Relaxed structures: Fm-3m MgO(100) on Fm-3m KCl(100)

9 cells of MgO(100) on 4 of KCl(100), with [01-1] along [011]; the film is strained by −0.6% and −0.6% in the plane and +0.6% along its normal. The learned potential PET-MAD placed the film on the substrate, for up to three pairs of terminations. DFT then relaxed up to 6 Å on each side of the interface, with the rest of the substrate held and the rest of the film rigid, and the same atoms of each slab alone.

The interface (24 Cl, 24 K, 81 Mg and 81 O atoms), relaxed in r2SCAN+rVV10:
210
Lattice="8.8252 0 0 0 8.8252 0 0 0 50.4" pbc="T T F"
Cl 4.41 0.002 7.467
Cl 8.823 0.002 7.467
K 2.205 2.208 7.493
K 6.618 2.208 7.493
Cl 4.41 4.414 7.467
Cl 8.823 4.414 7.467
K 2.205 6.621 7.493
K 6.618 6.621 7.493
K 0.007 0.005 10.585
K 4.42 0.005 10.585
Cl 2.209 2.209 10.585
Cl 6.621 2.209 10.585
K 0.007 4.418 10.585
K 4.42 4.418 10.585
Cl 2.209 6.622 10.585
Cl 6.621 6.622 10.585
Cl 0 0 13.709
Cl 4.413 0 13.709
K 2.206 2.206 13.709
K 6.619 2.206 13.709
Cl 0 4.413 13.709
Cl 4.413 4.413 13.709
K 2.206 6.619 13.709
K 6.619 6.619 13.709
K 0 0 16.829
K 4.413 0 16.829
Cl 2.206 2.206 16.829
Cl 6.619 2.206 16.829
K 0 4.413 16.829
K 4.413 4.413 16.829
Cl 2.206 6.619 16.829
Cl 6.619 6.619 16.829
K 2.193 2.211 19.942
K 6.619 2.214 19.948
Cl 4.407 4.413 19.946
Cl 8.817 4.412 19.905
K 2.193 6.613 19.944
Cl 8.814 8.824 19.947
K 6.619 6.61 19.951
Cl 4.41 8.823 19.956
Cl 2.16 2.236 23.027
K 8.814 4.41 23.013
Cl 2.157 6.586 23.035
K 4.405 8.823 23.032
Cl 6.64 2.246 23.055
K 4.399 4.412 23.066
Cl 6.643 6.576 23.064
K 8.806 8.823 23.067
O 8.696 4.444 25.943
O 8.696 1.481 26.048
Mg 7.197 2.948 26.021
O 5.724 4.444 26.033
Mg 1.364 5.941 26.044
Mg 7.197 5.942 26.011
O 8.696 7.411 26.042
O 5.726 1.482 26.139
Mg 1.364 2.949 26.052
O 2.829 4.444 26.055
O 5.726 7.41 26.134
Mg 1.361 0.034 26.181
Mg 7.2 0.034 26.163
O 2.826 1.483 26.158
Mg 4.274 2.951 26.173
Mg 4.274 5.938 26.168
O 2.827 7.409 26.153
Mg 4.274 0.034 26.261
O 1.328 0.032 28.238
O 7.228 0.032 28.229
Mg 2.8 1.512 28.246
Mg 5.759 1.512 28.238
Mg 8.69 1.515 28.202
O 1.329 2.982 28.192
O 4.28 2.983 28.235
O 7.226 2.981 28.183
Mg 2.797 4.446 28.204
Mg 5.763 4.446 28.196
Mg 8.688 4.446 28.16
O 1.33 5.91 28.189
O 4.28 5.908 28.232
O 7.226 5.91 28.181
Mg 2.8 7.379 28.244
Mg 5.759 7.378 28.235
Mg 8.69 7.375 28.199
O 4.28 0.032 28.28
Mg 1.33 0.032 30.331
Mg 4.28 0.032 30.34
Mg 7.226 0.032 30.329
O 2.803 1.509 30.333
O 5.756 1.509 30.331
O 8.69 1.509 30.322
Mg 1.33 2.981 30.324
Mg 4.28 2.981 30.33
Mg 7.226 2.981 30.323
O 2.803 4.446 30.323
O 5.755 4.446 30.321
O 8.69 4.446 30.315
Mg 1.33 5.91 30.324
Mg 4.28 5.91 30.33
Mg 7.226 5.91 30.323
O 2.803 7.381 30.332
O 5.755 7.381 30.33
O 8.69 7.381 30.322
O 1.337 0.033 32.436
O 4.279 0.033 32.436
O 7.22 0.033 32.436
Mg 2.808 1.504 32.436
Mg 5.75 1.504 32.436
Mg 8.691 1.504 32.436
O 1.337 2.974 32.436
O 4.279 2.974 32.436
O 7.22 2.974 32.436
Mg 2.808 4.445 32.436
Mg 5.75 4.445 32.436
Mg 8.691 4.445 32.436
O 1.337 5.916 32.436
O 4.279 5.916 32.436
O 7.22 5.916 32.436
Mg 2.808 7.387 32.436
Mg 5.75 7.387 32.436
Mg 8.691 7.387 32.436
Mg 1.337 0.033 34.54
Mg 4.279 0.033 34.54
Mg 7.22 0.033 34.54
O 2.808 1.504 34.54
O 5.75 1.504 34.54
O 8.691 1.504 34.54
Mg 1.337 2.974 34.54
Mg 4.279 2.974 34.54
Mg 7.22 2.974 34.54
O 2.808 4.445 34.54
O 5.75 4.445 34.54
O 8.691 4.445 34.54
Mg 1.337 5.916 34.54
Mg 4.279 5.916 34.54
Mg 7.22 5.916 34.54
O 2.808 7.387 34.54
O 5.75 7.387 34.54
O 8.691 7.387 34.54
O 1.337 0.033 36.644
O 4.279 0.033 36.644
O 7.22 0.033 36.644
Mg 2.808 1.504 36.644
Mg 5.75 1.504 36.644
Mg 8.691 1.504 36.644
O 1.337 2.974 36.644
O 4.279 2.974 36.644
O 7.22 2.974 36.644
Mg 2.808 4.445 36.644
Mg 5.75 4.445 36.644
Mg 8.691 4.445 36.644
O 1.337 5.916 36.644
O 4.279 5.916 36.644
O 7.22 5.916 36.644
Mg 2.808 7.387 36.644
Mg 5.75 7.387 36.644
Mg 8.691 7.387 36.644
O 2.806 1.503 38.733
O 5.748 1.503 38.733
O 8.69 1.503 38.733
O 2.806 4.445 38.733
O 5.748 4.445 38.733
O 8.69 4.445 38.733
O 2.806 7.387 38.733
O 5.748 7.387 38.733
O 8.69 7.387 38.733
Mg 1.335 0.032 38.751
Mg 4.277 0.032 38.751
Mg 7.218 0.032 38.751
Mg 1.335 2.974 38.751
Mg 4.277 2.974 38.751
Mg 7.218 2.974 38.751
Mg 1.335 5.916 38.751
Mg 4.277 5.916 38.751
Mg 7.218 5.916 38.751
O 1.334 0.032 40.833
O 4.276 0.032 40.833
O 7.218 0.032 40.833
O 1.334 2.974 40.833
O 4.276 2.974 40.833
O 7.218 2.974 40.833
O 1.334 5.916 40.833
O 4.276 5.916 40.833
O 7.218 5.916 40.833
Mg 2.805 1.503 40.852
Mg 5.747 1.503 40.852
Mg 8.689 1.503 40.852
Mg 2.805 4.445 40.852
Mg 5.747 4.445 40.852
Mg 8.689 4.445 40.852
Mg 2.805 7.387 40.852
Mg 5.747 7.387 40.852
Mg 8.689 7.387 40.852
Mg 1.334 0.033 42.947
Mg 4.276 0.033 42.947
Mg 7.218 0.033 42.947
Mg 1.334 2.974 42.947
Mg 4.276 2.974 42.947
Mg 7.218 2.974 42.947
Mg 1.334 5.916 42.947
Mg 4.276 5.916 42.947
Mg 7.218 5.916 42.947
O 2.806 1.504 42.961
O 5.747 1.504 42.961
O 8.689 1.504 42.961
O 2.806 4.445 42.961
O 5.747 4.445 42.961
O 8.689 4.445 42.961
O 2.806 7.387 42.961
O 5.747 7.387 42.961
O 8.689 7.387 42.961

The strained slab of Fm-3m MgO(100) alone (81 Mg and 81 O atoms), relaxed in r2SCAN+rVV10:
162
Lattice="8.8252 0 0 0 8.8252 0 0 0 30.24" pbc="T T F"
Mg 1.339 0.033 6.707
Mg 4.281 0.033 6.707
Mg 7.222 0.033 6.707
O 2.81 1.504 6.668
O 5.751 1.504 6.668
O 8.693 1.504 6.668
Mg 1.339 2.974 6.707
Mg 4.281 2.974 6.707
Mg 7.222 2.974 6.707
O 2.81 4.445 6.668
O 5.751 4.445 6.668
O 8.693 4.445 6.668
Mg 1.339 5.916 6.707
Mg 4.281 5.916 6.707
Mg 7.222 5.916 6.707
O 2.81 7.387 6.668
O 5.751 7.387 6.668
O 8.693 7.387 6.668
O 1.339 0.033 8.802
O 4.281 0.033 8.802
O 7.222 0.033 8.802
Mg 2.81 1.504 8.795
Mg 5.752 1.504 8.795
Mg 8.693 1.504 8.795
O 1.339 2.974 8.802
O 4.281 2.974 8.802
O 7.222 2.974 8.802
Mg 2.81 4.445 8.795
Mg 5.752 4.445 8.795
Mg 8.693 4.445 8.795
O 1.339 5.916 8.802
O 4.281 5.916 8.802
O 7.222 5.916 8.802
Mg 2.81 7.387 8.795
Mg 5.752 7.387 8.795
Mg 8.693 7.387 8.795
Mg 1.339 0.033 10.908
Mg 4.281 0.033 10.908
Mg 7.222 0.033 10.908
O 2.81 1.503 10.908
O 5.752 1.503 10.908
O 8.693 1.503 10.908
Mg 1.339 2.974 10.908
Mg 4.281 2.974 10.908
Mg 7.222 2.974 10.908
O 2.81 4.445 10.908
O 5.752 4.445 10.908
O 8.693 4.445 10.908
Mg 1.339 5.916 10.908
Mg 4.281 5.916 10.908
Mg 7.222 5.916 10.908
O 2.81 7.387 10.908
O 5.752 7.387 10.908
O 8.693 7.387 10.908
O 1.339 0.033 13.016
O 4.281 0.033 13.016
O 7.223 0.033 13.016
Mg 2.81 1.503 13.016
Mg 5.752 1.503 13.016
Mg 8.694 1.503 13.016
O 1.339 2.974 13.016
O 4.281 2.974 13.016
O 7.223 2.974 13.016
Mg 2.81 4.445 13.016
Mg 5.752 4.445 13.016
Mg 8.694 4.445 13.016
O 1.339 5.916 13.016
O 4.281 5.916 13.016
O 7.223 5.916 13.016
Mg 2.81 7.387 13.016
Mg 5.752 7.387 13.016
Mg 8.694 7.387 13.016
Mg 1.339 0.033 15.12
Mg 4.281 0.033 15.12
Mg 7.223 0.033 15.12
O 2.81 1.503 15.12
O 5.752 1.503 15.12
O 8.694 1.503 15.12
Mg 1.339 2.974 15.12
Mg 4.281 2.974 15.12
Mg 7.223 2.974 15.12
O 2.81 4.445 15.12
O 5.752 4.445 15.12
O 8.694 4.445 15.12
Mg 1.339 5.916 15.12
Mg 4.281 5.916 15.12
Mg 7.223 5.916 15.12
O 2.81 7.387 15.12
O 5.752 7.387 15.12
O 8.694 7.387 15.12
O 1.339 0.033 17.224
O 4.281 0.033 17.224
O 7.223 0.033 17.224
Mg 2.81 1.503 17.224
Mg 5.752 1.503 17.224
Mg 8.694 1.503 17.224
O 1.339 2.974 17.224
O 4.281 2.974 17.224
O 7.223 2.974 17.224
Mg 2.81 4.445 17.224
Mg 5.752 4.445 17.224
Mg 8.694 4.445 17.224
O 1.339 5.916 17.224
O 4.281 5.916 17.224
O 7.223 5.916 17.224
Mg 2.81 7.387 17.224
Mg 5.752 7.387 17.224
Mg 8.694 7.387 17.224
Mg 1.337 0.032 19.331
Mg 4.279 0.032 19.331
Mg 7.221 0.032 19.331
O 2.808 1.503 19.314
O 5.75 1.503 19.314
O 8.692 1.503 19.314
Mg 1.337 2.974 19.331
Mg 4.279 2.974 19.331
Mg 7.221 2.974 19.331
O 2.808 4.445 19.314
O 5.75 4.445 19.314
O 8.692 4.445 19.314
Mg 1.337 5.916 19.331
Mg 4.279 5.916 19.331
Mg 7.221 5.916 19.331
O 2.808 7.387 19.314
O 5.75 7.387 19.314
O 8.692 7.387 19.314
O 1.337 0.032 21.413
O 4.278 0.032 21.413
O 7.22 0.032 21.413
Mg 2.808 1.503 21.432
Mg 5.749 1.503 21.432
Mg 8.691 1.503 21.432
O 1.337 2.974 21.413
O 4.278 2.974 21.413
O 7.22 2.974 21.413
Mg 2.808 4.445 21.432
Mg 5.749 4.445 21.432
Mg 8.691 4.445 21.432
O 1.337 5.915 21.413
O 4.278 5.915 21.413
O 7.22 5.915 21.413
Mg 2.808 7.387 21.432
Mg 5.749 7.387 21.432
Mg 8.691 7.387 21.432
Mg 1.337 0.032 23.527
Mg 4.278 0.032 23.527
Mg 7.22 0.032 23.527
O 2.808 1.503 23.541
O 5.75 1.503 23.541
O 8.691 1.503 23.541
Mg 1.337 2.974 23.527
Mg 4.278 2.974 23.527
Mg 7.22 2.974 23.527
O 2.808 4.445 23.541
O 5.75 4.445 23.541
O 8.691 4.445 23.541
Mg 1.337 5.916 23.527
Mg 4.278 5.916 23.527
Mg 7.22 5.916 23.527
O 2.808 7.387 23.541
O 5.75 7.387 23.541
O 8.691 7.387 23.541
